Relaxed structures from a DFT study of a C dangling bond (backed by three Si) near the interface of SiO2 on the polar faces of 4H-SiC (model 4)

They can include metastable forms and reference structures, such as a clean host or a free molecule. Learned potentials proposed many of the starting structures, and made any amorphous part.

A reaction's end (C92H7O62Si118, net moment 1 μB), relaxed in r2SCAN:
279
Lattice="11.0972 0 0 -0.4268 11.089 0 -0.2095 -0.4619 25.8273" pbc="T T T"
C 8.885 4.127 0.639
C 10.209 9.215 0.56
C 1.639 0.391 0.71
C 9.736 1.126 0.716
C 6.714 1.922 0.681
C 0.761 3.328 0.704
C 7.173 9.966 0.678
C 4.18 10.672 0.737
C 3.767 2.577 0.824
C 5.923 4.719 0.807
C 2.949 5.535 0.768
C 8.041 7.035 0.786
C 5.068 7.741 0.82
C 2.183 8.571 0.758
C -0.04 6.295 0.907
Si 6.315 0.157 1.25
Si 0.349 1.608 1.343
Si 8.451 2.376 1.294
Si 2.478 3.82 1.349
Si 10.593 4.563 1.329
Si 1.695 6.798 1.29
Si 9.757 7.533 1.31
Si 0.801 9.747 1.314
Si 8.916 10.462 1.254
Si 3.345 0.844 1.371
Si 7.628 5.308 1.371
Si 4.646 6.009 1.357
Si 6.767 8.242 1.379
Si 5.445 3.059 1.51
Si 3.843 8.978 1.509
C 6.35 0.132 3.192
C 0.364 1.6 3.232
C 8.471 2.353 3.208
C 10.603 4.555 3.238
C 1.671 6.795 3.222
C 9.758 7.531 3.228
C 0.795 9.727 3.217
C 8.911 10.466 3.18
C 3.354 0.849 3.262
C 5.478 3.062 3.345
C 2.491 3.816 3.25
C 7.626 5.297 3.262
C 4.658 6.02 3.26
C 6.774 8.26 3.264
C 3.811 8.99 3.344
Si 9.75 1.108 3.839
Si -0.052 6.294 3.838
Si 7.202 9.989 3.845
Si 1.642 0.364 3.865
Si 6.78 1.836 3.882
Si 3.76 2.576 3.907
Si 0.785 3.325 3.867
Si 8.903 4.064 3.872
Si 5.926 4.801 3.908
Si 2.935 5.543 3.863
Si 8.058 7.028 3.876
Si 5.085 7.746 3.912
Si 2.078 8.503 3.883
Si 10.182 9.245 3.852
Si 4.23 10.73 3.892
C 9.752 1.106 5.74
C -0.056 6.286 5.737
C 10.183 9.246 5.745
C 7.201 9.987 5.746
C 1.646 0.367 5.755
C 6.781 1.84 5.772
C 3.776 2.579 5.781
C 0.787 3.323 5.753
C 8.906 4.058 5.761
C 5.927 4.801 5.783
C 2.932 5.544 5.751
C 8.055 7.022 5.763
C 5.075 7.756 5.785
C 2.073 8.505 5.765
C 4.224 10.726 5.774
Si 8.056 0.612 6.403
Si 5.072 1.354 6.412
Si 2.067 2.097 6.395
Si 10.182 2.826 6.396
Si 7.206 3.565 6.409
Si 4.211 4.309 6.391
Si 1.22 5.05 6.374
Si 9.336 5.786 6.384
Si 6.348 6.525 6.41
Si 3.358 7.268 6.392
Si 0.364 8.01 6.385
Si 8.477 8.752 6.385
Si 5.501 9.49 6.405
Si 2.509 10.231 6.392
Si 10.607 10.97 6.383
C -0.059 -0.114 8.279
C 8.054 0.612 8.303
C 5.074 1.349 8.307
C 2.072 2.105 8.281
C 10.184 2.824 8.302
C 7.208 3.565 8.308
C 4.216 4.304 8.271
C 1.222 5.048 8.261
C 9.33 5.783 8.278
C 6.337 6.525 8.294
C 3.358 7.266 8.28
C 0.364 8.011 8.28
C 8.474 8.751 8.28
C 5.5 9.489 8.306
C 2.511 10.232 8.284
Si 1.655 0.383 8.896
Si 9.754 1.098 8.941
Si 6.779 1.844 8.944
Si 3.787 2.584 8.9
Si 0.792 3.336 8.918
Si 8.917 4.062 8.936
Si 5.916 4.794 8.914
Si 2.934 5.53 8.883
Si -0.057 6.273 8.888
Si 8.043 7.018 8.895
Si 5.06 7.764 8.922
Si 2.081 8.502 8.897
Si 10.18 9.254 8.898
Si 7.208 9.981 8.94
Si 4.214 10.713 8.941
C 1.662 0.394 10.767
C 9.748 1.094 10.85
C 6.78 1.845 10.843
C 3.791 2.577 10.772
C 0.792 3.342 10.816
C 8.922 4.066 10.843
C 5.91 4.787 10.797
C 2.938 5.515 10.751
C -0.052 6.272 10.763
C 8.037 7.015 10.765
C 5.056 7.766 10.818
C 2.082 8.497 10.775
C 10.185 9.258 10.778
C 7.209 9.982 10.844
C 4.213 10.706 10.849
Si 9.761 7.514 11.336
Si 3.367 0.881 11.439
Si 0.367 1.609 11.418
Si 5.47 3.06 11.449
Si 2.523 3.789 11.419
Si 7.612 5.289 11.421
Si 4.625 6.028 11.401
Si 1.667 6.751 11.36
Si 6.775 8.254 11.437
Si 0.81 9.757 11.366
Si 6.352 0.121 11.487
Si 8.485 2.347 11.495
Si 10.627 4.585 11.499
Si 3.761 8.977 11.487
Si 8.914 10.448 11.522
C 1.702 6.698 13.202
C 9.755 7.511 13.155
C 0.851 9.803 13.209
C 0.353 1.613 13.277
C 2.636 3.67 13.322
C 7.573 5.276 13.305
C 4.605 6.03 13.272
C 6.782 8.245 13.33
C 6.35 0.121 13.388
C 3.404 1.031 13.359
C 8.467 2.359 13.42
C 5.316 3.013 13.367
C 10.654 4.608 13.508
C 3.74 8.977 13.465
C 8.921 10.417 13.556
C 3.78 2.578 13.79
Si 8.103 7.016 13.831
Si 1.67 0.422 13.877
Si 5.818 4.775 13.902
Si 2.937 5.463 13.881
Si 0.007 6.479 13.945
Si 5.091 7.707 13.94
Si 1.907 8.427 13.939
Si 9.782 1.111 14.013
Si 6.734 1.86 14.014
Si 0.865 3.286 13.972
Si 8.867 4.113 14.03
Si 10.353 9.107 13.951
Si 4.19 10.757 13.985
Si 7.136 9.938 14.075
H 3.763 2.593 14.884
C 0.386 8.014 15.163
O 8.429 6.978 15.444
O 1.498 0.446 15.526
O 5.65 4.892 15.533
O 2.813 5.436 15.513
O 10.056 1.218 15.647
O 6.923 1.912 15.644
O 0.891 3.022 15.618
O 5.363 7.496 15.557
O 4.242 10.674 15.629
O 8.606 4.347 15.656
O 6.752 9.854 15.702
Si 0.473 1.541 16.186
H 0.388 8.07 16.244
Si 8.451 5.743 16.5
Si 5.602 6.198 16.517
Si 5.437 10.203 16.63
Si 2.888 5.491 17.123
Si 6.715 1.841 17.241
O 7.036 6.014 17.305
O 9.776 5.746 17.413
O 1.437 6.097 17.54
O 4.297 6.258 17.484
O 6.249 0.347 17.591
O 5.505 2.851 17.575
O 0.577 1.456 17.773
O 4.849 9.182 17.771
O 3.18 4.1 17.9
O 8.012 2.035 18.208
Si -0.029 6.212 18.244
O -0.345 7.772 18.575
Si 4.457 3.427 18.654
Si 0.239 0.876 19.238
O 10.491 10.384 19.153
Si 4.571 9.604 19.328
O 3.937 -0.269 19.471
O 3.743 2.282 19.496
O 0.036 5.244 19.562
Si -0.021 8.954 19.63
O 5.387 4.311 19.67
O 10.116 1.784 19.814
Si 8.497 1.978 19.771
O 1.579 9.018 19.787
O 5.963 9.966 20.008
O 1.584 0.934 20.14
Si 3.204 0.964 20.204
O 4.013 8.364 20.222
O 2.234 6.471 20.25
O 7.929 3.391 20.375
O 7.943 0.764 20.709
Si 2.511 8.021 20.657
Si 6.441 3.886 20.843
Si 1.071 5.45 20.772
O 8.269 9.293 20.957
O 10.575 8.47 21.094
Si 7.065 10.348 21.083
O 1.805 4.146 21.401
O 5.83 2.57 21.557
O 8.551 6.751 21.707
O 3.653 1.079 21.769
Si 9.152 8.251 21.805
O 6.531 5.13 21.871
O 0.377 6.156 22.054
O 2.117 8.191 22.238
Si 4.599 2.162 22.499
O 6.548 10.089 22.603
Si 7.47 6.111 22.738
O 3.845 3.541 22.892
Si 2.471 4.35 22.887
Si 1.37 6.99 23.062
O 2.602 5.926 23.317
O 6.616 7.387 23.358
O 9.195 8.525 23.416
Si 6.238 8.956 23.726
O 5.221 1.555 23.875
O 8.219 5.194 23.888
O 4.63 9.051 23.941
O 7.671 2.563 24.047
O 2.965 -0.314 24.149
O 0.889 1.384 24.111
O 10.141 3.32 24.084
O 1.556 3.828 24.083
O 0.019 9.989 24.071
O 0.319 7.392 24.233
Si 10.381 8.632 24.53
Si 8.66 3.759 24.572
Si 1.453 -0.013 24.679
Si 0.469 2.836 24.685
Si 6.285 2.288 24.855
Si 3.46 9.645 24.87
O 7.035 9.461 25.049
O 5.747 3.845 25.214
O 2.443 8.349 25.194
H 9.535 0.673 25.443
H 2.779 5.079 25.505
H 7.794 6.575 25.523
H 3.625 2.124 25.558
H 4.801 7.286 25.555

A reaction's end (C92H9O62Si118, net moment 1 μB), relaxed in HSE06:
281
Lattice="11.0972 0 0 -0.4268 11.089 0 -0.2095 -0.4619 25.8273" pbc="T T T"
C 8.886 4.117 0.646
C 10.221 9.222 0.563
C 1.654 0.395 0.732
C 9.74 1.124 0.736
C 6.706 1.912 0.712
C 0.763 3.332 0.72
C 7.182 9.959 0.683
C 5.926 4.708 0.821
C 2.956 5.53 0.793
C 8.053 7.028 0.798
C 2.199 8.56 0.782
C 4.187 10.665 0.767
C 3.773 2.574 0.854
C -0.029 6.295 0.949
C 5.079 7.733 0.851
Si 6.322 0.146 1.276
Si 8.45 2.37 1.31
Si 1.709 6.795 1.328
Si 9.765 7.54 1.325
Si 0.814 9.745 1.323
Si 8.924 10.46 1.27
Si 3.356 0.841 1.399
Si 0.354 1.608 1.36
Si 2.481 3.817 1.373
Si 10.592 4.558 1.353
Si 7.633 5.301 1.382
Si 4.655 6.001 1.381
Si 6.779 8.237 1.397
Si 5.448 3.055 1.542
Si 3.852 8.971 1.542
C 6.358 0.125 3.21
C 0.37 1.597 3.247
C 8.474 2.349 3.222
C 1.679 6.791 3.246
C 9.764 7.532 3.239
C 0.803 9.723 3.226
C 8.918 10.462 3.193
C 3.362 0.845 3.284
C 2.495 3.812 3.27
C 10.605 4.549 3.254
C 7.632 5.293 3.272
C 4.664 6.014 3.28
C 6.784 8.256 3.279
C 5.483 3.059 3.371
C 3.82 8.987 3.371
Si 9.755 1.104 3.849
Si -0.047 6.291 3.848
Si 1.649 0.36 3.877
Si 6.787 1.83 3.897
Si 3.764 2.572 3.924
Si 0.788 3.321 3.882
Si 8.907 4.059 3.885
Si 5.934 4.797 3.924
Si 2.942 5.539 3.88
Si 8.066 7.024 3.885
Si 5.094 7.74 3.927
Si 2.085 8.501 3.899
Si 10.19 9.243 3.862
Si 7.211 9.984 3.86
Si 4.239 10.726 3.91
C 9.758 1.103 5.748
C -0.052 6.283 5.745
C 1.652 0.364 5.763
C 6.788 1.835 5.784
C 3.781 2.576 5.795
C 0.792 3.319 5.764
C 8.911 4.054 5.771
C 5.934 4.798 5.795
C 2.938 5.541 5.763
C 8.061 7.018 5.771
C 5.083 7.753 5.798
C 2.078 8.503 5.777
C 10.19 9.244 5.752
C 7.208 9.984 5.756
C 4.231 10.724 5.787
Si 8.063 0.608 6.411
Si 5.078 1.351 6.421
Si 2.072 2.094 6.402
Si 10.187 2.823 6.403
Si 7.212 3.562 6.418
Si 4.218 4.306 6.399
Si 1.225 5.047 6.38
Si 9.341 5.782 6.39
Si 6.355 6.522 6.418
Si 3.365 7.265 6.399
Si 0.369 8.007 6.39
Si 8.484 8.749 6.389
Si 5.508 9.486 6.413
Si 2.515 10.229 6.399
Si 10.613 10.967 6.389
C -0.054 -0.115 8.281
C 8.06 0.609 8.307
C 5.08 1.346 8.312
C 2.077 2.103 8.284
C 10.189 2.821 8.305
C 7.214 3.562 8.312
C 4.222 4.301 8.275
C 1.227 5.045 8.263
C 9.335 5.78 8.28
C 6.342 6.522 8.299
C 3.364 7.264 8.283
C 0.369 8.009 8.283
C 8.479 8.748 8.282
C 5.505 9.487 8.311
C 2.516 10.23 8.287
Si 1.66 0.381 8.894
Si 9.759 1.096 8.942
Si 6.785 1.841 8.945
Si 3.792 2.581 8.899
Si 0.797 3.334 8.918
Si 8.923 4.06 8.937
Si 5.922 4.791 8.914
Si 2.939 5.527 8.881
Si -0.052 6.27 8.886
Si 8.048 7.015 8.893
Si 5.066 7.762 8.922
Si 2.087 8.5 8.894
Si 10.185 9.252 8.896
Si 7.214 9.979 8.94
Si 4.22 10.71 8.942
C 2.942 5.512 10.745
C 1.667 0.394 10.762
C 9.752 1.092 10.847
C 6.785 1.844 10.84
C 3.796 2.575 10.767
C 0.796 3.342 10.813
C 8.928 4.065 10.84
C 5.914 4.784 10.795
C -0.047 6.269 10.756
C 8.041 7.013 10.76
C 5.061 7.764 10.815
C 2.086 8.496 10.769
C 10.189 9.258 10.772
C 7.214 9.981 10.841
C 4.217 10.704 10.847
Si 1.671 6.749 11.347
Si 9.766 7.513 11.323
Si 3.371 0.881 11.432
Si 0.372 1.607 11.409
Si 5.474 3.058 11.443
Si 2.528 3.787 11.412
Si 7.617 5.288 11.414
Si 4.629 6.026 11.392
Si 6.78 8.252 11.429
Si 0.815 9.756 11.355
Si 6.357 0.12 11.48
Si 8.49 2.346 11.49
Si 10.632 4.584 11.495
Si 3.764 8.976 11.482
Si 8.919 10.446 11.519
C 9.758 7.51 13.138
C 1.707 6.695 13.185
C 0.857 9.806 13.194
C 3.41 1.039 13.348
C 0.356 1.613 13.265
C 2.646 3.661 13.312
C 7.576 5.274 13.294
C 4.607 6.029 13.261
C 6.785 8.243 13.317
C 6.356 0.122 13.377
C 8.471 2.36 13.411
C 5.312 3.009 13.358
C 10.661 4.611 13.496
C 3.739 8.976 13.453
C 8.928 10.412 13.541
C 3.784 2.576 13.772
Si 8.107 7.014 13.815
Si 1.676 0.425 13.863
Si 5.82 4.773 13.886
Si 2.939 5.459 13.865
Si 0.012 6.482 13.923
Si 5.093 7.707 13.923
Si 1.908 8.425 13.915
Si 10.36 9.104 13.929
Si 9.787 1.108 13.995
Si 6.737 1.862 14.004
Si 0.869 3.285 13.956
Si 8.874 4.116 14.016
Si 4.194 10.758 13.965
Si 7.142 9.936 14.056
H 3.767 2.59 14.864
C 0.392 8.013 15.134
O 8.442 6.978 15.425
O 1.501 0.449 15.51
O 5.65 4.894 15.513
O 2.802 5.437 15.495
O 5.364 7.496 15.537
O 10.06 1.209 15.626
O 6.929 1.919 15.633
O 0.887 3.018 15.598
O 8.615 4.356 15.639
O 4.25 10.675 15.606
O 6.758 9.853 15.68
Si 0.471 1.539 16.165
H 0.394 8.068 16.215
Si 8.453 5.748 16.482
Si 5.599 6.198 16.493
Si 5.446 10.207 16.602
Si 2.883 5.487 17.103
Si 6.712 1.84 17.228
O 7.035 6.019 17.277
O 9.769 5.747 17.407
O 1.429 6.082 17.529
O 4.291 6.255 17.454
O 6.259 0.343 17.566
O 5.487 2.832 17.553
O 4.854 9.2 17.747
O 0.56 1.46 17.753
O 3.18 4.098 17.874
O 7.986 2.034 18.221
Si -0.035 6.218 18.232
O -0.35 7.78 18.544
Si 4.447 3.416 18.63
O 10.484 10.39 19.127
Si 0.226 0.881 19.217
Si 4.574 9.624 19.299
O 3.932 -0.262 19.475
O 3.728 2.285 19.481
O 5.383 4.295 19.639
O 0.02 5.282 19.571
Si -0.03 8.961 19.6
O 1.57 9.018 19.743
O 10.096 1.776 19.799
Si 8.476 1.961 19.78
O 5.947 9.984 20.011
O 1.572 0.94 20.115
O 4.02 8.356 20.144
Si 3.19 0.973 20.197
O 2.235 6.482 20.223
O 7.889 3.358 20.401
Si 2.526 8.033 20.596
O 7.943 0.744 20.725
Si 6.41 3.896 20.839
Si 1.064 5.493 20.77
O 8.233 9.249 20.946
O 10.56 8.492 21.064
Si 7.055 10.328 21.09
O 1.774 4.189 21.416
O 5.757 2.643 21.616
O 3.624 1.101 21.764
O 6.512 5.184 21.805
O 8.59 6.735 21.76
Si 9.154 8.251 21.803
O 0.399 6.234 22.049
O 2.184 8.236 22.178
Si 4.531 2.185 22.538
O 6.548 10.059 22.611
Si 7.464 6.088 22.736
Si 2.399 4.399 22.915
O 3.724 3.515 22.983
Si 1.417 7.077 23.024
O 2.606 5.975 23.308
O 6.639 7.369 23.382
O 9.207 8.572 23.403
Si 6.255 8.936 23.747
O 5.162 1.56 23.903
O 8.144 5.086 23.853
O 4.654 9.027 23.981
O 1.104 1.475 24.135
O 7.625 2.494 24.078
O 10.079 3.109 24.1
O 1.393 3.981 24.08
H 10.364 5.509 24.131
O -0.094 10.166 24.114
O 2.956 -0.397 24.162
O 0.412 7.615 24.164
Si 10.381 8.736 24.517
Si 8.633 3.678 24.573
Si 1.484 0.022 24.706
Si 0.464 2.844 24.698
Si 6.242 2.263 24.886
H 10.53 5.614 24.854
Si 3.48 9.611 24.909
O 7.045 9.444 25.07
O 5.733 3.824 25.252
O 2.508 8.3 25.256
H 9.54 0.674 25.465
H 2.778 5.081 25.531
H 7.804 6.563 25.535
H 3.63 2.121 25.589
H 4.807 7.282 25.587

A reaction's end (C92H9O62Si118, net moment 1 μB), relaxed in HSE06:
281
Lattice="11.0972 0 0 -0.4268 11.089 0 -0.2095 -0.4619 25.8273" pbc="T T T"
C 10.219 9.213 0.565
C 1.65 0.392 0.735
C 9.738 1.12 0.738
C 6.704 1.91 0.713
C 0.761 3.329 0.728
C 8.882 4.116 0.659
C 7.178 9.957 0.684
C 5.921 4.707 0.824
C 2.947 5.529 0.799
C -0.036 6.282 0.791
C 8.052 7.026 0.806
C 2.191 8.557 0.783
C 4.183 10.66 0.769
C 3.77 2.571 0.855
C 5.074 7.731 0.85
Si 6.319 0.144 1.277
Si 8.448 2.368 1.314
Si 1.686 6.787 1.332
Si 9.775 7.52 1.326
Si 0.809 9.742 1.326
Si 8.922 10.455 1.27
Si 3.353 0.838 1.401
Si 0.351 1.606 1.363
Si 2.479 3.814 1.376
Si 10.593 4.569 1.357
Si 7.627 5.299 1.388
Si 4.648 5.999 1.383
Si 6.776 8.235 1.398
Si 5.445 3.053 1.543
Si 3.845 8.966 1.542
C 6.355 0.123 3.211
C 0.367 1.596 3.25
C 8.473 2.347 3.225
C 10.604 4.555 3.25
C 1.668 6.788 3.24
C 9.769 7.524 3.232
C 0.8 9.722 3.229
C 8.916 10.458 3.193
C 3.36 0.843 3.286
C 2.493 3.81 3.272
C 7.628 5.291 3.276
C 4.66 6.013 3.281
C 6.782 8.254 3.28
C 5.481 3.057 3.372
C 3.815 8.983 3.371
Si 1.646 0.359 3.879
Si 9.753 1.101 3.85
Si 6.785 1.829 3.899
Si 3.762 2.571 3.926
Si 0.785 3.323 3.881
Si 8.907 4.059 3.885
Si 5.93 4.796 3.925
Si 2.936 5.539 3.879
Si -0.049 6.289 3.858
Si 8.067 7.022 3.884
Si 5.092 7.739 3.928
Si 2.08 8.496 3.898
Si 10.188 9.237 3.861
Si 7.208 9.982 3.86
Si 4.235 10.724 3.91
C 9.756 1.101 5.749
C 1.65 0.363 5.765
C 6.785 1.834 5.785
C 3.779 2.575 5.796
C 0.789 3.319 5.764
C 8.91 4.053 5.771
C 5.931 4.797 5.796
C 2.935 5.54 5.763
C -0.054 6.282 5.75
C 8.061 7.017 5.77
C 5.081 7.751 5.798
C 2.076 8.5 5.777
C 10.188 9.241 5.752
C 7.206 9.982 5.757
C 4.229 10.722 5.788
Si 8.061 0.607 6.411
Si 5.076 1.349 6.422
Si 2.069 2.093 6.402
Si 10.185 2.821 6.403
Si 7.211 3.561 6.417
Si 4.215 4.306 6.399
Si 1.224 5.045 6.381
Si 9.339 5.78 6.391
Si 6.354 6.521 6.417
Si 3.363 7.264 6.399
Si 0.367 8.007 6.392
Si 8.482 8.748 6.39
Si 5.506 9.485 6.414
Si 2.513 10.227 6.399
Si 10.611 10.965 6.389
C -0.056 -0.116 8.281
C 8.059 0.609 8.307
C 5.079 1.345 8.312
C 2.076 2.102 8.284
C 10.188 2.82 8.305
C 7.213 3.562 8.312
C 4.221 4.301 8.275
C 1.226 5.044 8.264
C 9.333 5.779 8.281
C 6.341 6.521 8.298
C 3.363 7.263 8.283
C 0.367 8.008 8.284
C 8.478 8.747 8.282
C 5.504 9.486 8.311
C 2.515 10.229 8.287
Si 1.659 0.38 8.894
Si 9.758 1.095 8.942
Si 6.784 1.841 8.945
Si 3.791 2.581 8.898
Si 0.796 3.333 8.918
Si 8.921 4.059 8.937
Si 5.921 4.79 8.913
Si 2.938 5.526 8.882
Si -0.053 6.269 8.886
Si 8.047 7.015 8.893
Si 5.065 7.761 8.922
Si 2.086 8.499 8.895
Si 10.184 9.252 8.896
Si 7.213 9.978 8.94
Si 4.219 10.709 8.942
C 2.942 5.512 10.746
C 1.666 0.394 10.762
C 9.751 1.091 10.847
C 6.785 1.843 10.84
C 3.796 2.575 10.766
C 0.795 3.341 10.813
C 8.927 4.064 10.84
C 5.914 4.784 10.795
C -0.048 6.269 10.756
C 8.04 7.013 10.76
C 5.06 7.764 10.814
C 2.086 8.496 10.77
C 10.188 9.258 10.772
C 7.214 9.981 10.841
C 4.217 10.704 10.847
Si 1.671 6.749 11.348
Si 9.766 7.513 11.322
Si 3.371 0.881 11.432
Si 0.371 1.607 11.409
Si 5.474 3.058 11.443
Si 2.528 3.786 11.412
Si 7.616 5.288 11.413
Si 4.629 6.026 11.392
Si 6.779 8.252 11.428
Si 0.815 9.756 11.354
Si 6.357 0.12 11.48
Si 8.489 2.346 11.49
Si 10.632 4.584 11.495
Si 3.764 8.975 11.482
Si 8.919 10.446 11.519
C 9.758 7.511 13.137
C 1.708 6.694 13.187
C 0.856 9.807 13.194
C 3.41 1.039 13.347
C 0.356 1.613 13.264
C 2.647 3.662 13.312
C 7.577 5.275 13.293
C 4.608 6.03 13.26
C 6.786 8.244 13.317
C 6.356 0.123 13.378
C 8.471 2.36 13.411
C 5.312 3.01 13.358
C 10.662 4.612 13.495
C 3.739 8.976 13.453
C 8.928 10.412 13.541
C 3.784 2.576 13.772
Si 8.108 7.015 13.813
Si 1.676 0.425 13.862
Si 5.822 4.774 13.885
Si 2.941 5.458 13.865
Si 0.012 6.482 13.923
Si 5.094 7.708 13.922
Si 1.908 8.426 13.915
Si 10.36 9.105 13.928
Si 9.787 1.108 13.995
Si 6.737 1.863 14.005
Si 0.87 3.285 13.955
Si 8.875 4.116 14.015
Si 4.194 10.758 13.964
Si 7.141 9.937 14.057
H 3.767 2.59 14.863
C 0.391 8.015 15.134
O 8.443 6.98 15.423
O 1.502 0.449 15.508
O 5.657 4.897 15.512
O 2.813 5.433 15.495
O 5.369 7.499 15.536
O 10.061 1.21 15.626
O 6.926 1.925 15.634
O 0.888 3.019 15.597
O 8.618 4.357 15.638
O 4.247 10.673 15.605
O 6.758 9.858 15.681
Si 0.472 1.539 16.164
H 0.396 8.073 16.215
Si 8.459 5.75 16.479
Si 5.607 6.201 16.491
Si 5.444 10.21 16.602
Si 2.892 5.496 17.102
Si 6.71 1.846 17.23
O 7.043 6.022 17.277
O 9.779 5.751 17.398
O 1.44 6.104 17.517
O 4.302 6.26 17.454
O 6.248 0.351 17.564
O 5.493 2.846 17.56
O 4.857 9.203 17.749
O 0.564 1.46 17.752
O 3.183 4.111 17.887
O 7.986 2.031 18.223
Si -0.024 6.221 18.222
Si 4.452 3.428 18.638
O -0.353 7.775 18.56
O 10.493 10.39 19.127
Si 0.229 0.882 19.216
Si 4.573 9.634 19.299
O 3.924 -0.257 19.465
O 3.734 2.292 19.484
O 0.053 5.263 19.544
Si -0.028 8.961 19.608
O 5.388 4.304 19.651
O 1.573 9.008 19.748
O 10.1 1.777 19.796
Si 8.479 1.962 19.781
O 5.944 10.009 20.009
O 1.574 0.947 20.116
Si 3.192 0.978 20.195
O 2.271 6.474 20.213
O 4.029 8.37 20.155
O 7.895 3.361 20.399
Si 2.536 8.029 20.599
O 7.952 0.749 20.735
Si 1.094 5.483 20.744
Si 6.418 3.897 20.845
O 8.22 9.247 20.946
O 10.556 8.512 21.076
Si 7.051 10.336 21.093
O 1.786 4.18 21.411
O 5.764 2.64 21.615
O 3.63 1.099 21.761
O 6.528 5.176 21.825
O 8.594 6.74 21.769
Si 9.149 8.26 21.808
O 0.414 6.243 21.999
O 2.184 8.229 22.181
Si 4.539 2.181 22.537
O 6.539 10.065 22.613
Si 7.469 6.096 22.749
Si 2.402 4.388 22.913
O 3.73 3.51 22.985
Si 1.409 7.065 23.01
O 2.597 5.966 23.305
O 6.635 7.375 23.383
O 9.198 8.585 23.408
Si 6.248 8.941 23.748
O 5.172 1.558 23.901
O 8.152 5.114 23.886
H 10.39 5.504 23.863
O 4.645 9.025 23.982
O 1.067 1.46 24.138
O 7.628 2.509 24.081
O 10.082 3.148 24.118
O 1.398 3.969 24.081
O -0.056 10.124 24.107
O 2.965 -0.376 24.168
O 0.374 7.552 24.153
Si 10.379 8.717 24.52
Si 8.629 3.693 24.592
Si 1.484 0.016 24.709
Si 0.462 2.842 24.709
Si 6.245 2.266 24.888
Si 3.473 9.613 24.91
O 7.037 9.449 25.071
O 2.478 8.313 25.247
O 5.732 3.825 25.254
H 9.537 0.673 25.467
H 2.767 5.08 25.536
H -0.248 5.802 25.518
H 7.803 6.558 25.543
H 3.628 2.119 25.591
H 4.802 7.279 25.586
